Relaxed structures from a DFT study of a free-standing (111) film of 5 cation layers cut from monoclinic (P21/c) ZrO2; with 4 × (O replaced by 2 F) on each face per 49 Å² cell

They can include metastable forms, forms that only their symmetry keeps from distorting, and reference structures, such as a clean host or a free molecule. Many lattices were held, and may come from another functional. Learned potentials proposed many of the starting structures, and made any amorphous part.

A film (16 F, 32 O and 20 Zr atoms), relaxed in r2SCAN+rVV10:
68
Lattice="7.3283 0 0 -3.1496 6.743 0 0 0 29.5" pbc="T T F"
F 5.076 0.77 6.984
F 1.376 1.839 7.169
F 4.009 4.415 7.355
F -0.96 5.926 7.834
F 1.657 5.291 8.297
F -1 2.735 8.359
F 7.139 0.202 8.677
O 3.557 2.064 8.751
Zr 5.091 0.737 8.87
Zr 1.734 1.046 8.857
Zr 3.323 4.047 9.079
Zr -0.258 4.462 9.161
O 1.345 3.144 9.594
O 5.173 4.466 9.897
O 0.132 6.559 9.941
F 2.77 5.766 10.433
O 5.674 1.645 10.707
O 1.127 0.917 10.967
O 3.341 3.251 11.229
O -0.114 4.334 11.336
Zr 1.436 2.897 11.801
Zr 5.275 3.385 11.777
Zr -0.469 6.461 12.007
Zr 6.601 0.268 12.058
O -2.398 5.518 12.459
O 1.51 6.617 12.611
O -0.452 2.193 12.879
O 2.352 1.432 13.131
O 1.885 3.962 13.516
O 4.712 3.254 13.831
O -0.397 5.543 13.997
O 3.483 6.705 14.226
Zr 1.567 5.694 14.561
Zr -2.314 5.249 14.683
Zr 2.823 2.519 14.817
Zr 6.27 2.074 14.938
O 4.354 1.063 15.273
O 0.905 2.225 15.503
O 3.125 4.515 15.668
O -1.376 3.806 15.984
O -1.843 6.336 16.368
O 0.961 5.575 16.62
O 6.328 1.151 16.889
O 2.907 2.25 17.041
Zr 4.385 0.757 17.442
Zr 0.978 1.307 17.492
Zr 2.561 4.384 17.722
Zr -0.927 4.872 17.699
O 0.622 3.434 18.164
O 4.496 4.518 18.27
O 2.532 0.108 18.532
O 2.163 6.124 18.793
F 5.068 2.003 19.065
O 0.377 1.208 19.559
O 2.664 3.301 19.602
O -0.836 4.624 19.906
Zr 0.767 3.305 20.339
Zr 4.514 3.72 20.42
Zr 5.897 0.287 20.63
Zr -1.225 6.721 20.643
O 4.281 5.704 20.75
F 3.848 0.823 20.82
F 1.509 5.031 21.141
F -1.148 2.476 21.202
F 1.469 1.842 21.666
F 3.828 3.35 22.143
F -0.867 5.933 22.333
F 5.909 0.255 22.516

A film (16 F, 32 O and 20 Zr atoms), relaxed in r2SCAN+rVV10:
68
Lattice="7.3283 0 0 -3.1496 6.743 0 0 0 29.4" pbc="T T F"
F 4.779 0.783 7.016
F 1.714 1.924 7.077
F 3.965 4.347 7.355
F -0.991 5.894 7.719
F 1.597 5.249 8.122
F -0.934 2.739 8.19
F -0.117 0.283 8.306
Zr 1.751 1.004 8.732
F 3.65 2.13 8.779
Zr 5.205 0.659 8.865
Zr -0.238 4.434 9.025
Zr 3.279 4.234 9.123
O 1.394 3.119 9.483
O 5.222 4.481 9.793
O 0.149 6.637 9.783
O 2.841 5.916 10.204
O 5.704 1.727 10.561
O 1.128 0.909 10.811
O 3.362 3.274 11.126
O -0.066 4.366 11.202
Zr 1.435 2.892 11.689
Zr 5.309 3.423 11.68
Zr 6.584 0.234 11.873
Zr -0.463 6.474 11.887
O -2.376 5.525 12.338
O 1.497 6.658 12.491
O -0.442 2.212 12.74
O 2.346 1.441 13.001
O 1.897 3.975 13.387
O 4.718 3.263 13.713
O -0.389 5.553 13.866
O 3.484 6.701 14.093
Zr 1.576 5.707 14.435
Zr -2.309 5.262 14.561
Zr 2.832 2.531 14.695
Zr 6.282 2.073 14.796
O 4.359 1.073 15.146
O 0.915 2.23 15.371
O 3.133 4.52 15.544
O -1.361 3.81 15.853
O -1.83 6.345 16.24
O 0.972 5.585 16.492
O 6.338 1.153 16.756
O 2.915 2.26 16.913
Zr 4.395 0.768 17.313
Zr 0.986 1.316 17.364
Zr 2.572 4.394 17.597
Zr -0.916 4.877 17.566
O 0.634 3.442 18.035
O 4.507 4.527 18.14
O 2.542 0.117 18.402
O 2.172 6.134 18.665
F 5.08 2.014 18.934
O 0.387 1.218 19.429
O 2.676 3.311 19.474
O -0.825 4.633 19.775
Zr 0.778 3.315 20.211
Zr 4.525 3.731 20.29
Zr 5.908 0.298 20.499
Zr -1.213 6.731 20.512
O 4.292 5.714 20.618
F 3.859 0.834 20.692
F 1.519 5.04 21.013
F -1.137 2.486 21.07
F 1.479 1.851 21.537
F 3.842 3.363 22.016
F -0.856 5.942 22.202
F 5.922 0.265 22.384

A film (16 F, 32 O and 20 Zr atoms), relaxed in r2SCAN+rVV10:
68
Lattice="7.3283 0 0 -3.1496 6.743 0 0 0 29.3" pbc="T T F"
F 1.667 2.105 7.001
F 3.899 0.747 7.262
F 3.945 4.198 7.254
F -1.126 5.807 7.606
F 1.639 5.301 7.969
F -0.121 0.374 8.061
F -1.082 2.664 8.133
Zr 1.864 0.965 8.509
Zr 5.248 0.764 8.758
F 3.605 2.184 9.007
Zr 3.242 4.286 9.025
Zr -0.243 4.465 8.961
O 1.358 3.198 9.385
O 5.208 4.472 9.693
O 0.158 6.53 9.68
O 2.895 6.041 10.014
O 5.597 1.722 10.516
O 1.17 0.932 10.628
O 3.295 3.505 11.104
O -0.113 4.349 11.138
Zr 1.421 2.895 11.573
Zr 5.271 3.456 11.592
Zr 6.579 0.244 11.779
Zr -0.466 6.481 11.768
O -2.369 5.566 12.237
O 1.517 6.575 12.363
O -0.451 2.183 12.636
O 2.404 1.468 12.844
O 1.809 3.934 13.344
O 4.715 3.28 13.62
O -0.406 5.611 13.786
O 3.472 6.685 14.006
Zr 1.57 5.691 14.339
Zr -2.306 5.266 14.474
Zr 2.818 2.524 14.599
Zr 6.278 2.062 14.704
O 4.36 1.073 15.044
O 0.919 2.156 15.268
O 3.129 4.498 15.454
O -1.332 3.807 15.747
O -1.858 6.315 16.178
O 0.969 5.576 16.401
O 6.328 1.158 16.672
O 2.907 2.238 16.822
Zr 4.393 0.752 17.22
Zr 0.984 1.296 17.28
Zr 2.572 4.375 17.508
Zr -0.916 4.858 17.483
O 0.636 3.424 17.942
O 4.511 4.479 18.049
O 2.541 0.097 18.321
O 2.178 6.114 18.572
F 5.071 1.98 18.861
O 0.384 1.202 19.346
O 2.673 3.291 19.388
O -0.825 4.61 19.689
Zr 0.777 3.294 20.125
Zr 4.525 3.707 20.205
Zr 5.903 0.276 20.414
Zr -1.217 6.71 20.428
O 4.289 5.691 20.519
F 3.856 0.807 20.62
F 1.518 5.024 20.925
F -1.139 2.466 20.99
F 1.479 1.831 21.453
F 3.837 3.346 21.931
F -0.869 5.91 22.116
F 5.936 0.239 22.299
